Relaxed point defects in OAl2Si34C35 (Fmm2)

Each is one defect in a periodic cell, named by the atoms that it adds and removes. Nearby atoms may have rearranged, and its site needn't be the most stable one. Unless it was free, the lattice is the bulk crystal's, which may come from another functional.

Si in place of one O atom (Al2C35Si35, charge +2), loosely relaxed in r2SCAN:
72
Lattice="0 0 8.7317 -9.2529 0 4.3659 0 -9.2577 4.3659" pbc="T T T"
C -1.539 -1.693 2.272
Si -3.116 -1.621 3.3
C -3.086 -0.012 4.328
C -3.131 -3.148 4.353
Si -4.617 -6.162 5.448
Si -1.576 -3.163 5.392
Si -7.713 -3.085 5.448
Si -4.654 -3.115 5.447
Si -1.54 -0.072 5.355
Si -4.638 -0.011 5.426
Si -1.544 -6.15 5.469
Al -1.851 -9.255 5.921
C -1.62 -1.635 6.417
C -4.589 -7.706 6.525
C -7.703 -4.623 6.541
C -1.551 -4.631 6.55
C -4.661 -1.555 6.518
C -4.627 -4.641 6.553
C -7.748 -1.605 6.566
C -1.531 -7.573 6.658
Si -0.044 -1.762 7.488
Si -6.131 -7.708 7.635
Si -0.002 -4.656 7.635
Si -9.238 -4.553 7.631
Si -6.168 -4.629 7.635
Si -3.085 -4.636 7.639
Si -6.191 -1.562 7.627
Si -3.129 -1.64 7.558
Si -3.094 -7.663 7.681
Si -9.241 -1.573 7.656
C -6.122 -9.253 8.647
C -2.963 -0.022 8.605
C -6.165 -6.17 8.723
C -9.248 -3.075 8.749
C -6.169 -3.094 8.724
C -3.088 -3.098 8.722
C -0.016 -3.134 8.732
C -3.09 -6.165 8.779
C -9.234 -6.024 8.77
Si -4.647 -6.157 9.825
Si -1.521 -6.153 9.818
Si -7.686 -6.125 9.85
Si -7.704 -3.097 9.811
Si -4.633 -3.101 9.804
Si -1.555 -3.119 9.82
Si -4.646 -0.006 9.842
Al -7.597 -9.227 9.907
C -1.515 -7.818 10.95
C -4.644 -7.72 10.889
C -1.542 -4.659 10.924
C -7.705 -4.603 10.927
C -4.64 -4.632 10.903
C -4.614 -1.558 10.886
C -7.707 -1.544 10.894
C -7.731 -7.615 10.954
Si -9.235 -7.673 12.034
Si -6.18 -7.688 12.004
Si -3.151 -7.661 11.974
Si -6.168 -4.612 12.004
Si -3.105 -4.649 11.982
Si -6.17 -1.542 11.993
Si -1.043 -9.132 12.449
C -9.237 -9.252 13.076
C -6.15 -9.254 13.082
C -9.238 -6.167 13.139
C -6.149 -6.154 13.094
C -3.076 -6.18 13.085
C -6.178 -3.078 13.085
Si -7.713 -9.255 14.187
Si -7.681 -6.132 14.172
C -7.666 -7.694 15.268
Si -9.121 -7.38 16.34

Si in place of one O atom (Al2C35Si35, charge +4), loosely relaxed in r2SCAN:
72
Lattice="0 0 8.7317 -9.2529 0 4.3659 0 -9.2577 4.3659" pbc="T T T"
Al -1.741 0.001 1.438
C -1.529 -1.671 2.259
Si -3.095 -1.589 3.291
C -6.104 0 4.288
C -3.086 0.001 4.336
C -3.088 -6.149 4.372
C -3.1 -3.093 4.393
Si -1.527 0.001 5.275
Si -1.55 -3.149 5.421
Si -4.629 0 5.438
Si -4.631 -6.153 5.466
Si -1.555 -6.148 5.468
Si -7.682 -3.1 5.475
Si -4.649 -3.111 5.459
Al -7.519 0 5.592
C -4.598 -7.703 6.529
C -4.662 -1.552 6.522
C -1.529 -7.585 6.626
C -7.7 -4.635 6.559
C -4.63 -4.633 6.56
C -1.547 -4.607 6.561
C -7.73 -1.629 6.59
C -1.54 -1.492 6.571
Si -6.128 -7.71 7.645
Si -9.246 -4.589 7.624
Si -6.164 -4.635 7.649
Si -3.095 -4.637 7.64
Si -3.22 -1.659 7.625
Si -9.236 -1.582 7.643
Si -3.095 -7.667 7.657
Si -6.186 -1.567 7.651
Si -1.399 -0.001 7.747
C -6.166 -6.172 8.728
C -6.155 -3.098 8.739
C -3.088 -3.108 8.739
C -9.22 -0.001 8.697
C -6.149 0 8.72
C -3.1 -6.164 8.76
C -9.249 -6.141 8.76
C -9.248 -3.093 8.77
Si -7.682 -6.156 9.84
Si -4.649 -6.146 9.826
Si -1.549 -6.107 9.788
Si -7.685 -3.125 9.807
Si -4.632 -3.103 9.832
Si -1.555 -3.108 9.835
Si -7.695 0 9.801
Si -4.659 0.001 9.856
C -1.538 -7.763 10.937
C -4.662 -7.705 10.888
C -7.702 -4.622 10.924
C -4.632 -4.624 10.927
C -1.548 -4.648 10.928
C -4.597 -1.554 10.895
C -7.669 -1.538 10.895
C -7.731 -7.628 10.955
Si -9.146 -1.83 11.879
Si -9.236 -7.674 12.01
Si -6.187 -7.69 12.016
Si -3.219 -7.598 11.991
Si -9.246 -4.667 11.989
Si -6.166 -4.622 12.014
Si -3.096 -4.62 12.007
Si -6.128 -1.547 12.011
C -3.058 -9.257 12.985
C -9.249 -6.165 13.138
C -6.156 -6.16 13.106
C -9.249 -3.118 13.13
C -6.167 -3.085 13.094
Si -7.685 -6.131 14.174
C -7.669 -7.721 15.262
Si -9.147 -7.43 16.243

Si in place of one O atom (Al2C35Si35, charge -2), relaxed in r2SCAN:
72
Lattice="0 0 8.7317 -9.2529 0 4.3659 0 -9.2577 4.3659" pbc="T T T"
Si -0.002 -0.002 0.002
Al -1.803 -0.001 1.276
C -1.571 -1.662 2.288
Si -0.002 -4.6 3.276
Si -3.093 -1.582 3.3
Si -0.002 -1.564 3.285
C -6.022 -0.002 4.301
C -0.002 -6.103 4.366
C -3.128 -3.129 4.376
C -0.002 -3.091 4.384
C -3.055 -0.002 4.364
C -0.002 -0.002 4.359
Si -1.57 -3.109 5.432
Si -4.588 -0.002 5.438
Si -1.531 -0.002 5.441
Si -4.607 -6.165 5.461
Si -1.542 -6.177 5.472
Si -7.716 -3.084 5.471
Si -4.65 -3.096 5.461
Al -7.452 -0.001 5.642
C -4.62 -7.704 6.536
C -7.708 -4.638 6.547
C -1.549 -4.622 6.547
C -4.635 -1.557 6.536
C -1.584 -1.581 6.48
C -4.629 -4.631 6.553
C -1.57 -7.6 6.655
C -7.687 -1.66 6.654
Si -0.001 -1.73 7.495
Si -6.158 -7.728 7.632
Si -0.002 -4.661 7.641
Si -6.167 -4.647 7.639
Si -3.09 -4.614 7.64
Si -3.097 -1.532 7.633
Si -3.093 -7.679 7.667
Si -0.002 -7.698 7.651
Si -6.164 -1.581 7.666
C -6.182 -6.183 8.728
C -3.128 -6.132 8.742
C -0.002 -3.158 8.731
C -6.129 -3.129 8.739
C -3.074 -3.078 8.728
C -6.201 -0.002 8.73
C -3.233 -0.002 8.669
C -0.001 -6.17 8.75
Si -7.716 -6.177 9.837
Si -4.65 -6.165 9.827
Si -1.57 -6.151 9.798
Si -7.686 -3.11 9.797
Si -4.607 -3.095 9.827
Si -1.542 -3.084 9.837
Si -7.725 -0.002 9.808
Si -4.668 -0.001 9.804
C -1.584 -7.679 10.847
C -7.668 -1.583 10.848
C -4.635 -7.705 10.902
C -7.707 -4.622 10.912
C -4.628 -4.629 10.919
C -1.549 -4.639 10.914
C -4.62 -1.556 10.902
C -7.687 -7.601 11.021
Si -0.002 -7.53 11.862
Si -6.164 -7.68 12.032
Si -3.097 -7.728 11.999
Si -6.167 -4.614 12.005
Si -3.09 -4.647 12.006
Si -6.158 -1.533 11.998
C -3.075 -6.183 13.094
C -6.129 -6.132 13.106
C -6.182 -3.078 13.094
Si -7.687 -6.15 14.165
C -7.668 -7.677 15.214

Si in place of one O atom (Al2C35Si35, charge +3, atomic moments summing to 0.5 μB), loosely relaxed in r2SCAN:
72
Lattice="0 0 8.7317 -9.2529 0 4.3659 0 -9.2577 4.3659" pbc="T T T"
C -1.528 -1.671 2.262
Si -3.096 -1.593 3.29
C -6.106 0 4.285
C -3.086 -6.158 4.366
C -3.101 -3.1 4.389
Si -1.536 -0.002 5.291
Si -1.548 -3.129 5.43
Si -4.629 -0.001 5.433
Si -4.63 -6.155 5.457
Si -1.549 -6.143 5.467
Si -7.689 -3.109 5.476
Si -4.65 -3.11 5.454
Al -1.733 -9.255 5.806
C -4.6 -7.703 6.522
C -4.662 -1.551 6.521
C -1.562 -1.502 6.539
C -1.528 -7.583 6.63
C -7.704 -4.639 6.56
C -4.63 -4.632 6.556
C -1.547 -4.607 6.56
C -7.735 -1.626 6.583
Si -6.136 -7.712 7.637
Si -9.247 -4.583 7.636
Si -6.167 -4.634 7.644
Si -3.093 -4.632 7.638
Si -6.189 -1.565 7.646
Si -3.194 -1.644 7.609
Si -3.097 -7.663 7.654
Si -9.236 -1.582 7.653
Si -1.292 -0.001 7.793
C -3.02 0 8.609
C -3.087 -9.256 8.692
C -6.17 -6.173 8.724
C -6.16 -3.097 8.735
C -3.087 -3.1 8.734
C -3.1 -6.158 8.755
C -9.248 -6.097 8.76
C -9.247 -3.083 8.77
Si -7.689 -6.145 9.84
Si -4.65 -6.147 9.819
Si -1.546 -6.126 9.797
Si -7.691 -3.113 9.815
Si -4.632 -3.102 9.824
Si -1.55 -3.113 9.833
Si -7.707 -0.002 9.82
Si -4.649 0 9.846
Al -7.539 -9.256 9.94
C -1.557 -7.757 10.907
C -4.659 -7.707 10.885
C -7.732 -7.628 10.948
C -7.705 -4.618 10.926
C -4.63 -4.626 10.921
C -1.547 -4.649 10.927
C -4.598 -1.553 10.889
C -7.679 -1.547 10.905
Si -9.172 -1.805 11.933
Si -9.234 -7.673 12.017
Si -6.187 -7.691 12.01
Si -3.192 -7.614 11.974
Si -9.248 -4.673 12.002
Si -6.167 -4.621 12.009
Si -3.094 -4.624 12.004
Si -6.135 -1.547 12.004
C -9.227 -9.256 13.065
C -6.155 -9.256 13.09
C -9.247 -6.176 13.138
C -6.16 -6.16 13.101
C -9.248 -3.161 13.129
C -6.171 -3.085 13.092
Si -7.691 -6.142 14.181
C -7.681 -7.712 15.271
Si -9.171 -7.454 16.302

Si in place of one O atom (Al2C35Si35, charge +1, atomic moments summing to 0.5 μB), loosely relaxed in r2SCAN:
72
Lattice="0 0 8.7317 -9.2529 0 4.3659 0 -9.2577 4.3659" pbc="T T T"
C -1.554 -1.696 2.289
Si -0.002 -4.58 3.257
Si -3.124 -1.616 3.315
C -3.085 0.001 4.331
C -0.006 -6.087 4.358
C -3.131 -3.14 4.367
Si -4.621 -6.159 5.437
Si -7.717 -3.101 5.449
Si -1.569 -3.132 5.405
Si -4.637 0 5.426
Si -1.539 -0.008 5.404
Si -1.556 -6.147 5.454
Si -4.658 -3.104 5.451
Al -1.966 -9.248 5.966
C -1.589 -1.592 6.441
C -4.614 -7.703 6.522
C -7.711 -4.637 6.538
C -4.637 -4.633 6.539
C -1.552 -4.618 6.537
C -4.642 -1.546 6.522
C -7.734 -1.637 6.592
C -1.559 -7.555 6.666
Si -0.017 -1.795 7.475
Si -6.168 -7.712 7.623
Si -0.003 -4.673 7.623
Si -6.173 -4.638 7.626
Si -3.097 -4.613 7.62
Si -6.174 -1.57 7.63
Si -3.088 -1.583 7.581
Si -3.12 -7.638 7.685
Si -9.249 -1.579 7.661
C -6.134 -9.256 8.648
C -2.979 -0.002 8.617
Si -0.512 -0.013 8.591
C -6.18 -6.176 8.715
C -3.126 -6.122 8.744
C -0.008 -3.171 8.721
C -9.25 -3.095 8.746
C -6.155 -3.104 8.718
C -3.084 -3.08 8.712
C -9.247 -0.001 8.706
Si -4.657 -6.153 9.819
Si -7.713 -6.15 9.819
Si -1.56 -6.129 9.78
Si -7.695 -3.111 9.792
Si -4.622 -3.097 9.802
Si -1.555 -3.109 9.815
Si -7.719 -0.001 9.805
Si -4.644 -0.001 9.822
Al -7.579 -9.248 9.962
C -1.575 -7.686 10.831
C -4.64 -7.711 10.889
C -7.711 -4.617 10.904
C -4.64 -4.625 10.904
C -1.552 -4.64 10.906
C -7.691 -1.563 10.867
C -4.617 -1.553 10.888
C -7.731 -7.612 10.963
Si 0 -7.452 11.855
Si -9.25 -7.678 12.029
Si -6.174 -7.683 11.997
Si -3.089 -7.678 11.953
Si -6.175 -4.616 11.993
Si -3.101 -4.646 11.983
Si -6.174 -1.544 11.988
C -6.155 -9.256 13.075
C -9.25 -6.165 13.115
C -6.154 -6.152 13.087
C -3.084 -6.179 13.077
C -6.183 -3.08 13.081
Si -7.695 -6.142 14.159
C -7.69 -7.696 15.238

Si in place of one O atom (Al2C35Si35, charge -1, atomic moments summing to 0.5 μB), loosely relaxed in r2SCAN:
72
Lattice="0 0 8.7317 -9.2529 0 4.3659 0 -9.2577 4.3659" pbc="T T T"
Al -1.784 -0.001 1.327
C -1.557 -1.663 2.282
Si -0.002 -4.595 3.276
Si -3.095 -1.586 3.299
Si 0 -1.572 3.298
C -6.082 -0.002 4.3
C -0.003 -6.102 4.364
C -3.125 -3.126 4.373
C -0.002 -3.094 4.39
C -3.068 -0.002 4.356
C -0.002 -0.002 4.36
Si -1.572 -3.115 5.43
Si -4.606 -0.002 5.438
Si -1.538 -0.002 5.439
Si -4.608 -6.163 5.46
Si -1.544 -6.166 5.468
Si -7.713 -3.092 5.469
Si -4.649 -3.097 5.459
Al -7.472 -0.001 5.699
C -4.617 -7.708 6.534
C -7.709 -4.639 6.549
C -1.549 -4.621 6.549
C -4.638 -1.553 6.535
C -1.587 -1.582 6.48
C -1.556 -7.598 6.649
C -4.629 -4.629 6.552
C -7.694 -1.666 6.654
Si -0.007 -1.753 7.482
Si -6.161 -7.719 7.628
Si -0.002 -4.666 7.641
Si -6.166 -4.645 7.638
Si -3.092 -4.615 7.637
Si -3.096 -1.544 7.628
Si -3.095 -7.675 7.665
Si 0.001 -7.69 7.664
Si -6.16 -1.588 7.668
C -6.181 -6.182 8.726
C -3.125 -6.134 8.739
C -0.003 -3.159 8.73
C -6.132 -3.127 8.742
C -3.077 -3.08 8.728
C -6.185 -0.002 8.725
C -3.17 -0.002 8.667
C -0.002 -6.168 8.757
Si -7.713 -6.168 9.834
Si -4.649 -6.164 9.825
Si -1.572 -6.146 9.797
Si -7.686 -3.115 9.798
Si -4.608 -3.098 9.827
Si -1.544 -3.094 9.834
Si -7.72 -0.002 9.806
Si -4.651 -0.002 9.805
C -1.588 -7.678 10.846
C -4.638 -7.707 10.901
C -7.709 -4.622 10.914
C -4.628 -4.631 10.918
C -1.549 -4.64 10.916
C -7.671 -1.58 10.85
C -4.617 -1.553 10.901
C -7.694 -7.595 11.02
Si -0.008 -7.508 11.849
Si -6.16 -7.673 12.034
Si -3.096 -7.718 11.994
Si -6.166 -4.616 12.004
Si -3.092 -4.646 12.003
Si -6.161 -1.542 11.994
C -3.076 -6.181 13.093
C -6.132 -6.134 13.108
C -6.181 -3.079 13.092
Si -9.243 -0.001 13.055
Si -7.686 -6.146 14.165
C -7.67 -7.68 15.217

Si in place of one Al atom (Al3C70O2Si69, charge +1), relaxed in r2SCAN:
144
Lattice="-9.2529 0 -4.3659 0 9.2577 -4.3659 9.2529 -9.2577 -8.7317" pbc="T T T"
Si 1.638 0.003 -16.32
C 1.525 -1.534 -15.298
C -1.526 1.612 -15.245
Si -0.004 -4.623 -14.193
Si -0.015 -1.552 -14.18
Si 3.091 -1.538 -14.186
Si -0.015 1.557 -14.18
C 6.118 0 -13.156
C 0 -6.195 -13.09
C 0.008 -3.094 -13.084
C 3.08 -3.078 -13.098
C -3.073 0 -13.102
C -0.002 0.001 -13.1
C 3.073 0 -13.099
C -3.09 3.087 -13.088
Si -1.554 -6.163 -11.988
Si 1.551 -6.164 -12.01
Si 4.625 -6.164 -12.003
Si -1.55 -3.087 -12.005
Si 1.544 -3.094 -12.003
Si 4.633 -3.085 -12.007
Si 7.7 -3.09 -11.988
Si -1.546 -0.001 -12.017
Si 1.536 -0.004 -12.015
Si 4.63 -0.001 -12.014
Al 7.647 0.001 -11.959
Si -4.635 3.086 -12.004
Si -1.548 3.086 -12.005
Si 1.544 3.087 -12.001
C 1.525 -7.718 -10.933
C 4.62 -7.707 -10.924
C -1.543 -4.612 -10.913
C 1.541 -4.634 -10.912
C 4.622 -4.626 -10.913
C 7.709 -4.64 -10.908
C 4.636 -1.55 -10.927
C 7.728 -1.609 -10.878
C -1.547 -1.529 -10.906
C 1.539 -1.535 -10.906
C -4.641 1.547 -10.927
C -1.546 1.526 -10.905
C 1.54 1.524 -10.906
C 4.636 1.548 -10.928
C -4.626 4.627 -10.907
C -1.543 4.611 -10.911
Si -0.005 -1.604 -9.884
Si -0.004 1.597 -9.885
Si 3.09 -7.717 -9.82
Si 6.152 -7.717 -9.816
Si -3.091 -4.627 -9.818
Si -0.004 -4.624 -9.823
Si 3.084 -4.629 -9.82
Si 6.165 -4.627 -9.818
Si 6.175 -1.552 -9.822
Si -3.117 -1.541 -9.823
Si 3.106 -1.542 -9.822
Si -3.115 1.535 -9.823
Si 3.107 1.535 -9.822
Si 6.176 1.553 -9.822
Si -6.166 4.621 -9.821
Si -3.085 4.621 -9.815
Si -0.002 4.617 -9.822
O -0.004 -0.004 -8.868
C -3.147 -0.003 -8.789
C 3.138 -0.004 -8.793
C 0.008 -6.161 -8.72
C 3.079 -6.179 -8.734
C 6.17 -6.169 -8.734
C -3.088 -3.087 -8.729
C -0.004 -3.057 -8.724
C 3.078 -3.093 -8.736
C 6.161 -3.088 -8.722
C -0.003 3.047 -8.721
C -6.164 3.085 -8.719
C -3.086 3.08 -8.727
C 3.079 3.083 -8.733
C -0.001 6.146 -8.704
C -6.168 6.168 -8.732
C -3.085 6.168 -8.717
Si -4.634 -0.003 -7.657
Si 4.623 -0.003 -7.656
Si 4.63 -6.173 -7.64
Si -4.627 -3.091 -7.635
Si -1.555 -3.092 -7.622
Si 1.546 -3.093 -7.624
Si 4.615 -3.091 -7.639
Al -1.604 -0.004 -7.608
Al 1.598 -0.004 -7.608
Si -7.706 3.102 -7.643
Si -4.624 3.084 -7.634
Si -1.553 3.081 -7.622
Si 1.548 3.081 -7.624
Si -7.7 6.17 -7.645
Si -4.625 6.163 -7.638
Si -1.542 6.157 -7.633
Si 1.546 6.156 -7.642
C 4.61 -1.553 -6.563
C -4.632 7.707 -6.557
C 1.54 -4.646 -6.546
C 4.621 -4.634 -6.547
C -1.529 -1.612 -6.51
C 1.518 -1.613 -6.514
C -4.623 -1.542 -6.546
C -7.707 1.535 -6.54
C -4.623 1.538 -6.546
C -1.528 1.603 -6.508
C 1.52 1.604 -6.511
C -7.71 4.639 -6.543
C -4.624 4.627 -6.54
C -1.543 4.635 -6.54
C 1.543 4.636 -6.542
C -1.536 7.731 -6.529
Si 3.082 -4.635 -5.452
Si -6.153 -1.554 -5.46
Si -3.071 -1.556 -5.457
Si -0.003 -1.574 -5.45
Si 3.066 -1.555 -5.462
Si -3.072 1.549 -5.456
Si 3.068 1.546 -5.461
Si -6.153 1.555 -5.46
Si -6.164 4.637 -5.457
Si -0.001 4.623 -5.459
Si 0.012 7.632 -5.525
Si -0.002 1.563 -5.449
Si -3.082 4.626 -5.448
Si -3.1 7.716 -5.45
C 3.087 -3.091 -4.356
O -9.171 0.007 -4.431
C -6.175 0.001 -4.374
C -3.083 -0.003 -4.364
C -0.006 -0.004 -4.367
C 3.067 -0.004 -4.369
C -6.169 3.093 -4.369
C -3.081 6.169 -4.366
C 0 6.199 -4.355
C -3.087 3.083 -4.35
C -0.001 3.103 -4.337
Si -4.611 -0.001 -3.268
Si -1.537 -0.002 -3.286
Si 1.535 0.001 -3.296
Si -1.543 3.092 -3.267
C 1.546 -1.53 -2.175
C -1.535 1.522 -2.163
Si 0.012 1.62 -1.154

Al in place of one Si atom (Al5C70O2Si67, charge -1), relaxed in r2SCAN:
144
Lattice="-9.2529 0 -4.3659 0 9.2577 -4.3659 9.2529 -9.2577 -8.7317" pbc="T T T"
Al 1.605 0.004 -16.336
C 1.524 -1.605 -15.242
C -1.514 1.61 -15.243
Si 0.002 -4.628 -14.185
Si 0.001 -1.561 -14.173
Si 3.077 -1.55 -14.194
Si 0.004 1.568 -14.171
C 6.118 0.004 -13.16
C 0.004 -6.202 -13.088
C 0 -3.104 -13.069
C 3.088 -3.086 -13.087
C 6.171 -3.08 -13.095
C 0 0.001 -13.096
C 3.08 -0.009 -13.115
C -3.097 3.095 -13.096
C 0 3.1 -13.065
Si -1.547 -6.167 -11.986
Si 1.554 -6.167 -11.985
Si 4.625 -6.165 -12.005
Si -1.545 -3.087 -11.994
Si 1.545 -3.087 -11.995
Si 4.632 -3.084 -12.005
Si 7.704 -3.081 -11.987
Si -1.552 0.012 -12.018
Si 1.55 0.012 -12.018
Si 4.626 0.003 -12.025
Al 7.652 0.004 -11.969
Si -4.642 3.086 -12.01
Si -1.558 3.073 -11.994
Si 1.556 3.075 -11.994
C -1.616 1.525 -10.951
C 1.614 1.526 -10.955
C 4.621 -7.706 -10.93
C 1.528 -7.647 -10.877
C -1.542 -4.617 -10.907
C 1.543 -4.617 -10.907
C 4.632 -4.623 -10.913
C 7.713 -4.636 -10.909
C 7.731 -1.605 -10.876
C -1.541 -1.53 -10.901
C 1.538 -1.529 -10.903
C 4.634 -1.549 -10.931
C -4.66 1.548 -10.928
C 4.657 1.551 -10.931
C -4.626 4.628 -10.906
C -1.542 4.612 -10.904
Si -0.001 -1.603 -9.862
Al -0.001 1.576 -9.864
Si 3.077 -7.705 -9.824
Si 6.148 -7.715 -9.825
Si -3.09 -4.629 -9.817
Si 0 -4.634 -9.809
Si 3.089 -4.626 -9.818
Si 6.17 -4.625 -9.816
Si -3.108 -1.538 -9.823
Si 3.103 -1.536 -9.824
Si 6.176 -1.549 -9.829
Si -3.112 1.537 -9.845
Si 3.108 1.538 -9.845
Si 6.185 1.552 -9.827
Si -6.164 4.635 -9.813
Si -3.081 4.622 -9.817
Si 0 4.616 -9.799
O -0.001 -0.105 -8.808
C -3.142 0.001 -8.793
C 3.136 0.001 -8.796
C 3.098 -6.161 -8.733
C 6.177 -6.168 -8.735
C -3.082 -3.088 -8.73
C -0.001 -3.07 -8.72
C 3.081 -3.086 -8.733
C 6.165 -3.085 -8.72
C 6.173 -0.009 -8.748
C -6.163 3.088 -8.721
C -3.082 3.086 -8.732
C -0.002 3.125 -8.668
C 3.077 3.086 -8.735
C -6.166 6.176 -8.726
C -3.087 6.169 -8.717
C 0.002 6.168 -8.7
Si -4.624 0.001 -7.661
Si 4.621 0.002 -7.663
Si 4.634 -6.168 -7.64
Si -4.619 -3.091 -7.637
Si -1.548 -3.099 -7.616
Si 1.547 -3.098 -7.617
Si 4.617 -3.088 -7.639
Al -1.589 -0.012 -7.618
Al 1.587 -0.01 -7.617
Si -7.703 3.098 -7.638
Si -4.614 3.089 -7.643
Si -1.538 3.1 -7.625
Si 1.535 3.1 -7.624
Si -7.7 6.175 -7.621
Si -4.627 6.17 -7.637
Si -1.543 6.166 -7.632
Si 1.546 6.166 -7.632
C -4.613 -1.548 -6.56
C 4.614 -1.549 -6.562
C -4.614 1.55 -6.562
C -4.632 7.709 -6.564
C 1.542 -4.644 -6.539
C 4.624 -4.626 -6.546
C -1.526 -1.613 -6.506
C 1.526 -1.613 -6.507
C -7.707 1.533 -6.54
C -1.524 1.606 -6.516
C 1.515 1.607 -6.516
C -7.708 4.621 -6.542
C -4.625 4.63 -6.54
C -1.551 4.65 -6.527
C 1.553 4.65 -6.527
C -1.539 7.736 -6.537
Si 3.08 -4.634 -5.451
Si -3.068 -1.554 -5.459
Si 3.071 -1.553 -5.46
Si -6.139 -1.536 -5.456
Si -6.138 1.542 -5.459
Si -3.067 1.552 -5.466
Si -0.002 1.572 -5.456
Si 3.062 1.551 -5.469
Si -6.166 4.631 -5.45
Si 0.002 4.641 -5.455
Si -3.106 7.723 -5.458
Si 0.003 7.66 -5.519
Si 0.001 -1.567 -5.446
Si -3.084 4.637 -5.447
C 3.09 -3.087 -4.351
C -6.109 0.004 -4.424
C -3.067 0.002 -4.37
C 0.002 0.007 -4.368
C 3.07 0.001 -4.369
C -6.169 3.089 -4.366
C -3.086 3.089 -4.356
C 0.002 6.213 -4.353
C 0.002 3.111 -4.339
Si -4.619 0.002 -3.292
Si -1.534 0.003 -3.293
Si 1.54 0.003 -3.292
Si -1.543 3.098 -3.272
C 1.545 -1.522 -2.17
C -1.538 1.533 -2.176
Si 0.004 1.608 -1.155
O 0.003 0.006 -0.135
